Relaxed structures from a DFT study of Zn on Al's site in Al7BN8 (Cm)

They can include metastable forms and reference structures, such as a clean host or a free molecule. Learned potentials proposed many of the starting structures, and made any amorphous part.

A periodic cell (Al41B6N48Zn, charge -1), relaxed in r2SCAN:
96
Lattice="9.7657 0 0.0055 4.8829 -9.1373 0.0027 -0.0177 0 -10.5579" pbc="T T T"
Al 4.87 -3.046 -10.551
Al 4.996 -6.1 -10.538
Al 9.753 -6.096 -10.548
N 12.89 -6.096 -10.538
N 8.007 -3.047 -10.541
Al 9.879 -3.042 -10.535
N 2.98 -0.002 -10.526
Al 12.234 -7.594 -9.653
Al 2.481 -4.609 -9.653
Al 7.364 -4.534 -9.651
Al 7.35 -1.549 -9.656
N 5.472 -7.635 -9.629
Al 7.358 -7.645 -9.638
N 10.389 -7.511 -9.588
N 5.486 -4.562 -9.641
N 10.368 -4.579 -9.639
N 5.506 -1.631 -9.591
Al 2.475 -1.497 -9.641
N 10.355 -1.508 -9.625
Al 4.944 -7.602 -7.857
Al 9.836 -7.628 -7.858
Al 4.953 -4.58 -7.865
Al 9.836 -4.562 -7.863
Al 4.953 -1.514 -7.86
Al 9.827 -1.541 -7.854
N 7.912 -7.742 -7.788
N 12.799 -7.491 -7.79
N 3.033 -4.697 -7.804
N 7.916 -4.445 -7.801
N 7.916 -1.652 -7.793
N 3.029 -1.399 -7.79
N 5.537 -6.091 -6.993
Al 7.378 -6.094 -6.982
N 10.584 -6.085 -6.999
B 12.211 -6.096 -6.995
N 5.701 -3.057 -7.001
N 10.421 -3.052 -6.99
Al 2.495 -3.048 -6.984
B 7.329 -3.046 -6.998
N 0.816 -0.003 -7.017
B 2.449 -0.003 -7.001
N 5.537 -0.003 -6.987
Al 7.376 -0.003 -6.982
N 12.747 -6.093 -5.395
N 7.864 -3.05 -5.399
N 2.981 -0.002 -5.397
Al 4.879 -6.094 -5.279
N 8.014 -6.089 -5.255
Al 9.891 -6.088 -5.252
N 3.131 -3.053 -5.257
Al 5.008 -3.054 -5.255
Al 9.762 -3.048 -5.276
Al 0.129 -0.003 -5.261
Al 4.881 -0.003 -5.273
N 8.015 -0.003 -5.252
N 5.506 -7.591 -4.367
Al 7.387 -7.585 -4.362
N 10.374 -7.632 -4.361
Al 12.255 -7.647 -4.362
N 5.496 -4.6 -4.354
Al 7.377 -4.601 -4.363
Al 2.494 -4.541 -4.365
N 10.379 -4.542 -4.351
Al 2.505 -1.558 -4.365
N 10.389 -1.552 -4.364
N 5.492 -1.51 -4.364
Al 7.373 -1.496 -4.365
Al 4.964 -7.625 -2.589
Al 9.856 -7.616 -2.564
Al 4.96 -4.559 -2.574
Al 9.843 -4.582 -2.571
Al 4.974 -1.526 -2.567
Al 9.847 -1.518 -2.586
N 12.826 -7.724 -2.533
N 7.931 -7.491 -2.52
N 7.927 -4.699 -2.522
N 3.044 -4.443 -2.525
N 3.049 -1.651 -2.523
N 7.943 -1.42 -2.537
N 5.769 -0.002 -1.829
N 5.714 -6.097 -1.738
B 7.345 -6.098 -1.716
N 10.432 -6.09 -1.713
Al 12.271 -6.095 -1.702
N 5.55 -3.052 -1.715
B 2.462 -3.045 -1.718
Al 7.389 -3.047 -1.705
N 10.598 -3.045 -1.734
N 0.653 -0.002 -1.742
Al 2.496 -0.003 -1.7
B 7.342 0.001 -1.729
N 7.868 -6.089 -0.123
N 2.985 -3.054 -0.125
N 7.89 -0.002 -0.138
Al 0.024 -0.003 -0.008
Zn 4.974 -0.002 0.003

A periodic cell (Al41B6N48Zn, charge +1, atomic moments summing to 1.5 μB), relaxed in r2SCAN:
96
Lattice="9.7657 0 0.0055 4.8829 -9.1373 0.0027 -0.0177 0 -10.5579" pbc="T T T"
Al 4.979 -9.132 -10.53
Zn 9.841 -9.098 -10.504
Al 5.005 -6.076 -10.526
Al 9.756 -6.099 -10.548
N 12.903 -6.086 -10.531
Al 9.885 -3.059 -10.524
N 8.012 -3.047 -10.535
N 2.989 -0.006 -10.515
N 5.488 -7.612 -9.614
Al 7.364 -7.629 -9.616
Al 12.287 -7.568 -9.629
N 10.428 -7.528 -9.558
Al 2.487 -4.606 -9.64
N 10.373 -4.602 -9.626
N 5.497 -4.525 -9.634
Al 7.377 -4.534 -9.637
N 5.541 -1.617 -9.578
Al 7.422 -1.55 -9.645
Al 2.464 -1.515 -9.624
N 10.356 -1.519 -9.613
Al 4.95 -4.578 -7.858
N 7.921 -7.736 -7.783
Al 4.955 -7.596 -7.838
Al 9.837 -7.613 -7.819
N 12.812 -7.496 -7.78
N 3.036 -4.699 -7.798
Al 9.839 -4.557 -7.847
N 7.921 -4.434 -7.794
N 7.919 -1.64 -7.789
Al 4.938 -1.491 -7.818
Al 9.835 -1.533 -7.835
N 3.033 -1.4 -7.793
N 5.709 -9.133 -7.009
B 7.333 -9.133 -6.993
N 10.427 -9.128 -6.966
Al 12.267 -9.133 -6.962
N 5.545 -6.08 -6.988
Al 7.384 -6.081 -6.974
N 10.596 -6.081 -6.993
B 12.217 -6.093 -6.988
Al 2.496 -3.056 -6.979
N 5.713 -3.043 -7.022
B 7.338 -3.047 -7.006
N 10.423 -3.047 -6.982
N 12.747 -6.099 -5.379
N 7.859 -3.043 -5.383
N 2.98 -0.002 -5.386
Al 4.874 -6.085 -5.28
N 8.029 -6.085 -5.253
N 3.144 -3.056 -5.259
Al 5.021 -3.055 -5.263
Al 9.753 -3.055 -5.273
Al 0.125 0.001 -5.26
Al 4.88 -0.001 -5.254
Al 9.905 -6.082 -5.246
N 8.018 -0.002 -5.239
Al 12.269 -7.655 -4.352
N 5.49 -7.584 -4.368
Al 7.363 -7.573 -4.392
N 5.502 -4.598 -4.355
Al 7.382 -4.601 -4.361
Al 2.498 -4.544 -4.366
Al 2.473 -1.569 -4.399
N 10.368 -1.553 -4.366
N 5.504 -1.512 -4.357
Al 7.383 -1.486 -4.357
N 10.39 -7.633 -4.338
N 10.384 -4.539 -4.341
Al 5.042 -7.61 -2.582
Al 9.73 -7.537 -2.613
Al 4.953 -4.565 -2.583
Al 9.837 -4.586 -2.57
Al 4.844 -1.627 -2.637
Al 9.921 -1.532 -2.58
N 12.853 -7.794 -2.48
N 7.848 -7.444 -2.534
N 7.922 -4.678 -2.514
N 3.039 -4.473 -2.522
N 2.957 -1.716 -2.541
N 7.967 -1.349 -2.482
N 5.203 -0.03 -1.828
N 5.704 -6.072 -1.722
B 7.323 -6.08 -1.71
N 10.43 -6.11 -1.712
Al 12.272 -6.109 -1.685
B 2.434 -3.06 -1.729
N 10.583 -3.071 -1.719
N 5.547 -3.046 -1.728
Al 7.387 -3.036 -1.693
N 0.685 -0.003 -1.725
Al 2.544 -0.011 -1.72
B 7.849 -0.002 -1.703
N 12.828 -9.132 -0.155
N 7.875 -6.092 -0.115
N 2.984 -3.047 -0.117
Al 4.875 -3.048 -0.019

A periodic cell (Al41B6N48Zn, charge +3, atomic moments summing to 1.4 μB), relaxed in r2SCAN:
96
Lattice="9.7657 0 0.0055 4.8829 -9.1373 0.0027 -0.0177 0 -10.5579" pbc="T T T"
Al 4.851 -9.047 -10.511
Al 5.043 -6.067 -10.527
N 12.939 -6.108 -10.522
N 3.179 -0.207 -10.421
N 12.777 -9.112 -10.209
N 4.343 -0.843 -10.143
N 5.465 -4.43 -9.663
N 5.559 -7.613 -9.602
Al 7.421 -7.619 -9.575
N 10.447 -7.499 -9.569
Al 12.22 -4.665 -9.614
N 10.353 -4.622 -9.626
Al 7.359 -4.516 -9.638
N 10.182 -1.532 -9.577
Al 2.294 -1.644 -9.544
Al 8.054 -1.611 -9.496
Al 12.331 -7.479 -9.447
Al 4.94 -4.566 -7.868
N 7.935 -7.756 -7.769
Al 4.981 -7.577 -7.812
Al 9.848 -7.607 -7.839
N 3.035 -4.708 -7.8
Al 9.824 -4.578 -7.844
N 7.909 -4.44 -7.804
N 2.948 -1.453 -7.777
N 12.84 -7.439 -7.672
N 7.955 -1.708 -7.678
Al 4.796 -1.497 -7.667
Al 9.888 -1.542 -7.684
N 5.684 -3.015 -7.065
N 5.715 -9.11 -6.974
N 5.557 -6.054 -6.989
Al 7.388 -6.075 -6.962
N 10.592 -6.087 -6.994
B 7.363 -3.06 -6.983
N 5.544 -0.008 -7.031
Al 7.389 -0.003 -6.993
B 7.314 -9.101 -6.941
B 12.238 -6.09 -6.945
Al 2.479 -3.128 -6.933
N 10.425 -3.093 -6.947
N 12.76 -6.057 -5.378
N 7.855 -3.091 -5.399
N 2.992 -0.007 -5.409
Al 9.773 -9.121 -5.277
Al 4.891 -6.085 -5.27
Al 9.886 -6.072 -5.26
Al 5.006 -3.076 -5.267
N 8.008 -0.003 -5.268
Al 4.996 -9.124 -5.224
N 8.017 -6.097 -5.238
N 3.139 -3.06 -5.236
Al 9.756 -3.071 -5.237
Al 7.367 -1.53 -4.463
Al 7.388 -7.592 -4.367
N 10.383 -7.619 -4.394
Al 12.258 -7.612 -4.447
Al 2.489 -1.56 -4.388
N 5.492 -1.518 -4.423
N 10.382 -1.544 -4.358
N 5.516 -7.586 -4.348
N 5.501 -4.594 -4.349
Al 7.374 -4.62 -4.348
N 10.381 -4.553 -4.331
Al 2.492 -4.541 -4.338
Al 4.936 -1.554 -2.662
N 12.837 -7.784 -2.595
Al 5.001 -7.63 -2.58
Al 9.832 -7.575 -2.627
Al 4.962 -4.563 -2.587
Al 9.824 -4.608 -2.579
Al 9.864 -1.504 -2.588
N 7.942 -1.375 -2.608
N 7.931 -7.522 -2.486
N 7.907 -4.698 -2.493
N 3.04 -4.453 -2.49
N 3.034 -1.664 -2.522
B 7.298 -0.011 -2.321
N 5.828 -0.01 -2.058
B 2.409 -3.092 -1.755
N 10.572 -3.056 -1.767
N 5.712 -6.086 -1.729
B 7.333 -6.087 -1.703
N 10.437 -6.113 -1.709
Al 12.276 -6.131 -1.686
N 5.527 -3.005 -1.71
Al 7.37 -3.019 -1.713
N 0.677 -0.007 -1.651
Al 2.516 -0.037 -1.738
Zn 10.864 -9.033 -0.151
N 7.863 -6.112 -0.106
N 2.843 -3.089 -0.105
Al 4.687 -3.108 -0.121
Al 9.764 -6.115 -0.002
N 8.036 -3.057 -0.003
Al 9.928 -3.135 -0.03

A periodic cell (Al41B6N48Zn, atomic moments summing to 0.8 μB), relaxed in r2SCAN:
96
Lattice="9.7657 0 0.0055 4.8829 -9.1373 0.0027 -0.0177 0 -10.5579" pbc="T T T"
Zn 9.842 -9.132 -10.536
Al 4.999 -6.098 -10.542
N 12.893 -6.092 -10.54
N 8.006 -3.051 -10.544
Al 9.878 -3.043 -10.538
N 3.004 -0.006 -10.498
Al 12.242 -7.587 -9.663
Al 7.365 -1.554 -9.667
N 5.471 -7.634 -9.63
Al 7.351 -7.633 -9.627
N 10.38 -7.509 -9.606
Al 2.478 -4.61 -9.649
N 5.486 -4.56 -9.638
N 10.367 -4.577 -9.633
Al 7.363 -4.533 -9.647
N 5.495 -1.636 -9.615
Al 2.46 -1.513 -9.633
N 10.348 -1.507 -9.627
Al 4.94 -7.602 -7.857
Al 9.823 -7.625 -7.855
Al 4.945 -4.583 -7.863
Al 9.829 -4.557 -7.858
Al 4.933 -1.506 -7.858
Al 9.822 -1.538 -7.853
N 7.908 -7.742 -7.786
N 12.789 -7.489 -7.799
N 3.028 -4.697 -7.803
N 7.911 -4.445 -7.8
N 7.904 -1.652 -7.803
N 3.022 -1.399 -7.792
N 5.534 -6.092 -6.993
Al 7.374 -6.091 -6.976
N 10.582 -6.089 -7.004
B 12.209 -6.095 -6.998
Al 2.489 -3.051 -6.98
N 5.698 -3.049 -7.016
B 7.326 -3.046 -7.004
N 10.415 -3.047 -6.989
N 0.811 -0.002 -7.018
B 2.442 -0.001 -7
N 5.531 0 -6.994
Al 7.37 -0.001 -6.985
N 12.743 -6.094 -5.399
N 7.859 -3.048 -5.404
N 2.978 -0.003 -5.399
Al 4.877 -6.095 -5.279
N 8.018 -6.094 -5.252
N 3.134 -3.049 -5.257
Al 5.01 -3.049 -5.256
Al 9.76 -3.047 -5.274
Al 0.13 -0.003 -5.26
Al 4.878 -0.002 -5.274
N 8.017 -0.003 -5.26
Al 9.894 -6.092 -5.248
N 5.505 -7.591 -4.363
Al 7.386 -7.587 -4.361
Al 12.266 -7.649 -4.364
N 5.499 -4.598 -4.362
Al 7.38 -4.604 -4.365
Al 2.497 -4.539 -4.368
N 10.382 -4.543 -4.354
Al 2.503 -1.557 -4.365
N 10.388 -1.551 -4.36
N 5.499 -1.501 -4.358
Al 7.382 -1.494 -4.368
N 10.383 -7.643 -4.349
Al 4.974 -7.626 -2.585
Al 9.852 -7.6 -2.56
Al 4.965 -4.564 -2.584
Al 9.847 -4.581 -2.577
Al 4.971 -1.543 -2.57
Al 9.855 -1.519 -2.582
N 12.831 -7.732 -2.529
N 7.935 -7.496 -2.512
N 7.931 -4.703 -2.522
N 3.048 -4.442 -2.526
N 3.053 -1.65 -2.517
N 7.949 -1.414 -2.534
N 5.785 -0.008 -1.803
N 5.718 -6.096 -1.739
B 7.346 -6.096 -1.714
N 10.438 -6.087 -1.71
Al 12.278 -6.092 -1.706
N 5.554 -3.058 -1.718
Al 7.394 -3.053 -1.71
B 2.461 -3.05 -1.717
N 10.6 -3.048 -1.734
N 0.669 -0.004 -1.726
Al 2.509 -0.006 -1.7
B 7.365 -0.005 -1.735
N 7.866 -6.09 -0.121
N 2.98 -3.055 -0.124
N 7.887 -0.002 -0.134
Al 9.764 -6.071 0.004
Al 4.875 -3.072 -0.009
Al 0.02 -0.001 -0.002

A periodic cell (Al41B6N48Zn, charge +2, atomic moments summing to 0.7 μB), relaxed in r2SCAN:
96
Lattice="9.7657 0 0.0055 4.8829 -9.1373 0.0027 -0.0177 0 -10.5579" pbc="T T T"
Zn 9.84 -9.113 -10.537
Al 5.005 -6.08 -10.533
N 12.896 -6.101 -10.534
Al 9.888 -3.062 -10.529
N 8.012 -3.043 -10.538
Al 0.083 0 -10.541
N 2.972 -0.001 -10.528
N 5.493 -7.624 -9.626
Al 7.37 -7.604 -9.608
Al 12.283 -7.584 -9.634
N 10.403 -7.541 -9.569
Al 2.493 -4.615 -9.641
N 10.377 -4.608 -9.632
N 5.497 -4.533 -9.64
Al 7.377 -4.528 -9.638
N 5.523 -1.607 -9.586
Al 7.411 -1.553 -9.644
Al 2.483 -1.538 -9.615
N 10.372 -1.516 -9.625
Al 4.954 -4.582 -7.862
Al 9.84 -4.56 -7.852
N 7.924 -7.739 -7.787
Al 4.961 -7.603 -7.841
Al 9.837 -7.62 -7.813
N 12.814 -7.502 -7.795
N 3.039 -4.705 -7.802
N 7.924 -4.435 -7.799
N 7.927 -1.644 -7.8
Al 4.947 -1.5 -7.821
Al 9.845 -1.534 -7.839
N 3.04 -1.403 -7.793
N 10.433 -9.135 -6.973
N 5.547 -6.087 -6.995
Al 7.386 -6.079 -6.979
N 10.603 -6.085 -7.005
B 12.223 -6.092 -6.991
Al 2.501 -3.063 -6.982
B 7.344 -3.051 -7.007
N 10.428 -3.05 -6.991
N 5.721 -3.049 -7.025
N 0.831 0 -7.017
B 2.455 -0.001 -7.002
Al 7.39 -0.002 -6.972
N 12.747 -6.103 -5.388
N 7.861 -3.044 -5.39
N 2.983 -0.004 -5.397
Al 4.875 -6.086 -5.287
N 8.032 -6.084 -5.26
Al 9.906 -6.081 -5.258
N 3.149 -3.06 -5.263
Al 5.025 -3.059 -5.27
Al 9.756 -3.058 -5.281
Al 0.127 -0.001 -5.267
Al 4.885 -0.002 -5.261
N 8.022 -0.004 -5.248
Al 12.271 -7.66 -4.362
N 5.489 -7.587 -4.373
Al 7.361 -7.572 -4.413
N 5.501 -4.6 -4.359
Al 7.38 -4.603 -4.37
Al 2.498 -4.546 -4.372
Al 2.474 -1.572 -4.419
N 10.369 -1.555 -4.37
N 5.505 -1.514 -4.362
Al 7.385 -1.485 -4.366
N 10.39 -7.633 -4.349
N 10.383 -4.542 -4.349
Al 5.047 -7.608 -2.588
Al 9.729 -7.527 -2.632
Al 4.955 -4.566 -2.589
Al 9.839 -4.585 -2.578
Al 4.841 -1.629 -2.649
Al 9.928 -1.539 -2.585
N 12.851 -7.799 -2.487
N 7.833 -7.438 -2.545
N 7.921 -4.681 -2.517
N 3.038 -4.475 -2.521
N 2.941 -1.719 -2.548
N 7.967 -1.35 -2.489
Al 2.558 -0.008 -1.754
N 5.108 -0.02 -1.838
N 5.707 -6.073 -1.726
B 7.327 -6.06 -1.714
N 10.428 -6.111 -1.722
Al 12.272 -6.116 -1.692
B 2.44 -3.085 -1.725
N 10.586 -3.074 -1.723
N 5.546 -3.042 -1.735
Al 7.39 -3.033 -1.698
N 0.69 -0.005 -1.726
B 7.85 -0.005 -1.714
N 7.934 -0.001 -0.169
N 7.872 -6.086 -0.122
N 2.988 -3.056 -0.127
Al 9.768 -6.093 -0.005
Al 4.881 -3.054 -0.021

A periodic cell (Al41B6N48Zn, charge -3), relaxed in r2SCAN:
96
Lattice="9.7657 0 0.0055 4.8829 -9.1373 0.0027 -0.0177 0 -10.5579" pbc="T T T"
N 7.838 -9.13 -10.514
N 7.99 -3.06 -10.529
Al 9.859 -3.026 -10.534
Zn 4.942 -0.021 -10.543
Al 12.237 -7.593 -9.718
Al 2.487 -4.6 -9.719
N 10.369 -4.569 -9.658
N 5.472 -7.624 -9.624
Al 7.354 -7.635 -9.637
N 10.394 -7.505 -9.601
N 5.491 -4.572 -9.637
Al 7.366 -4.55 -9.646
N 5.502 -1.658 -9.567
Al 7.342 -1.567 -9.629
Al 2.463 -1.478 -9.617
N 10.341 -1.499 -9.61
Al 4.935 -7.593 -7.854
Al 9.831 -7.623 -7.876
N 12.795 -7.507 -7.866
N 3.031 -4.677 -7.88
Al 4.947 -4.59 -7.861
Al 9.834 -4.562 -7.88
N 7.906 -7.741 -7.786
N 7.915 -4.451 -7.798
N 7.91 -1.655 -7.766
Al 4.949 -1.518 -7.846
Al 9.82 -1.538 -7.84
N 3.024 -1.401 -7.767
B 12.218 -6.1 -7.076
N 10.421 -9.132 -6.99
Al 12.264 -9.109 -6.968
N 5.528 -6.091 -6.962
Al 7.371 -6.095 -6.96
N 10.557 -6.083 -7.045
Al 2.501 -3.08 -6.968
N 5.7 -3.057 -6.996
N 10.423 -3.056 -6.992
B 7.337 -3.04 -6.981
N 0.811 -0.001 -7.013
B 2.458 -0.01 -6.988
N 12.717 -6.094 -5.613
N 7.884 -3.042 -5.396
N 2.998 -0.011 -5.397
Al 9.788 -9.125 -5.262
Al 9.929 -6.089 -5.262
Al 9.789 -3.061 -5.263
Al 0.126 0.001 -5.252
N 12.899 -9.097 -5.231
Al 4.815 -6.092 -5.209
N 8.037 -6.09 -5.247
N 3.133 -3.097 -5.234
Al 5.008 -3.057 -5.246
N 5.534 -7.611 -4.37
Al 7.401 -7.589 -4.351
N 10.404 -7.625 -4.362
N 5.532 -4.577 -4.362
Al 7.395 -4.599 -4.35
Al 2.509 -1.578 -4.355
N 10.389 -1.551 -4.358
N 5.496 -1.507 -4.366
Al 7.38 -1.476 -4.356
Al 12.33 -7.508 -4.284
Al 2.57 -4.684 -4.282
N 10.407 -4.55 -4.349
Al 4.867 -7.559 -2.613
Al 9.896 -7.628 -2.564
Al 4.861 -4.63 -2.608
Al 9.884 -4.57 -2.568
Al 4.952 -1.552 -2.566
Al 9.823 -1.494 -2.577
N 7.958 -7.482 -2.513
N 7.954 -4.712 -2.512
N 3.034 -1.575 -2.519
N 7.93 -1.493 -2.537
N 12.765 -7.949 -2.43
N 2.982 -4.223 -2.419
Al 12.357 -6.094 -1.901
N 5.736 -0.052 -1.815
N 5.512 -9.098 -1.746
Al 7.356 -9.096 -1.697
N 5.759 -6.098 -1.722
B 7.366 -6.102 -1.719
N 10.472 -6.09 -1.732
N 5.526 -3.097 -1.727
Al 7.369 -3.09 -1.707
B 2.457 -2.97 -1.689
N 10.565 -2.996 -1.715
B 7.321 -0.062 -1.713
N 7.897 -6.09 -0.109
N 12.913 -6.09 -0.063
N 2.981 -2.998 -0.084
N 7.876 -0.053 -0.09
Al 4.891 -9.132 -0.007
Al 5.011 -6.1 0.002
Al 9.804 -6.094 -0.017
Al 4.882 -3.054 0.002

A periodic cell (Al41B6N48Zn, charge -2, atomic moments summing to 0.4 μB), relaxed in r2SCAN:
96
Lattice="9.7657 0 0.0055 4.8829 -9.1373 0.0027 -0.0177 0 -10.5579" pbc="T T T"
Al 4.867 -3.053 -10.553
N 7.849 -9.133 -10.517
Al 4.995 -6.1 -10.546
N 8 -3.056 -10.534
Al 9.87 -3.033 -10.535
Zn 4.954 -0.014 -10.545
Al 12.236 -7.592 -9.685
Al 2.485 -4.603 -9.689
N 5.471 -7.628 -9.625
Al 7.356 -7.64 -9.637
N 10.394 -7.501 -9.592
N 5.489 -4.569 -9.637
N 10.37 -4.573 -9.648
Al 7.366 -4.546 -9.649
N 5.505 -1.654 -9.575
Al 7.346 -1.562 -9.641
Al 2.467 -1.485 -9.629
N 10.346 -1.502 -9.618
Al 4.939 -7.598 -7.854
Al 9.833 -7.624 -7.868
Al 4.95 -4.586 -7.861
Al 9.834 -4.561 -7.871
Al 4.95 -1.518 -7.853
N 7.908 -7.743 -7.786
N 12.797 -7.5 -7.829
N 3.032 -4.685 -7.847
N 7.915 -4.451 -7.801
N 7.912 -1.655 -7.778
Al 9.822 -1.538 -7.847
N 3.026 -1.399 -7.778
N 10.42 -9.136 -6.989
Al 12.261 -9.126 -6.976
N 5.531 -6.092 -6.973
Al 7.374 -6.095 -6.971
N 10.571 -6.082 -7.024
B 12.214 -6.1 -7.037
Al 2.499 -3.064 -6.978
N 5.702 -3.058 -6.998
N 10.422 -3.052 -6.992
B 7.333 -3.043 -6.988
N 0.814 -0.002 -7.015
B 2.455 -0.007 -6.993
N 12.731 -6.093 -5.519
N 7.876 -3.046 -5.396
N 2.992 -0.007 -5.394
Al 9.779 -9.132 -5.267
N 8.028 -6.09 -5.251
Al 9.912 -6.087 -5.259
Al 5.009 -3.054 -5.251
Al 9.778 -3.054 -5.269
Al 0.127 -0.002 -5.258
N 12.898 -9.117 -5.241
Al 4.848 -6.094 -5.239
N 3.132 -3.076 -5.246
N 5.519 -7.604 -4.367
Al 7.393 -7.586 -4.358
N 10.393 -7.627 -4.362
N 5.516 -4.585 -4.359
Al 7.387 -4.601 -4.358
N 10.398 -4.546 -4.35
Al 2.506 -1.569 -4.36
N 10.389 -1.551 -4.36
N 5.494 -1.507 -4.365
Al 7.377 -1.486 -4.363
Al 12.295 -7.58 -4.327
Al 2.537 -4.609 -4.324
Al 4.91 -7.587 -2.601
Al 9.875 -7.623 -2.565
Al 4.909 -4.6 -2.592
Al 9.864 -4.574 -2.57
Al 4.96 -1.541 -2.567
Al 9.832 -1.504 -2.58
N 12.787 -7.86 -2.473
N 7.945 -7.488 -2.518
N 7.942 -4.706 -2.519
N 3.008 -4.311 -2.46
N 3.039 -1.606 -2.522
N 7.934 -1.462 -2.538
Al 12.321 -6.094 -1.804
N 5.75 -0.029 -1.827
N 5.52 -9.114 -1.742
Al 7.364 -9.116 -1.694
N 5.739 -6.097 -1.727
B 7.36 -6.1 -1.716
N 10.458 -6.09 -1.727
N 5.536 -3.079 -1.724
Al 7.378 -3.071 -1.705
B 2.458 -3.005 -1.702
N 10.578 -3.017 -1.725
B 7.327 -0.033 -1.725
N 7.887 -6.091 -0.117
N 2.982 -3.022 -0.103
N 7.879 -0.031 -0.107
Al 4.894 -9.134 -0.004
Al 9.791 -6.093 -0.006
N 12.91 -6.092 -0.026
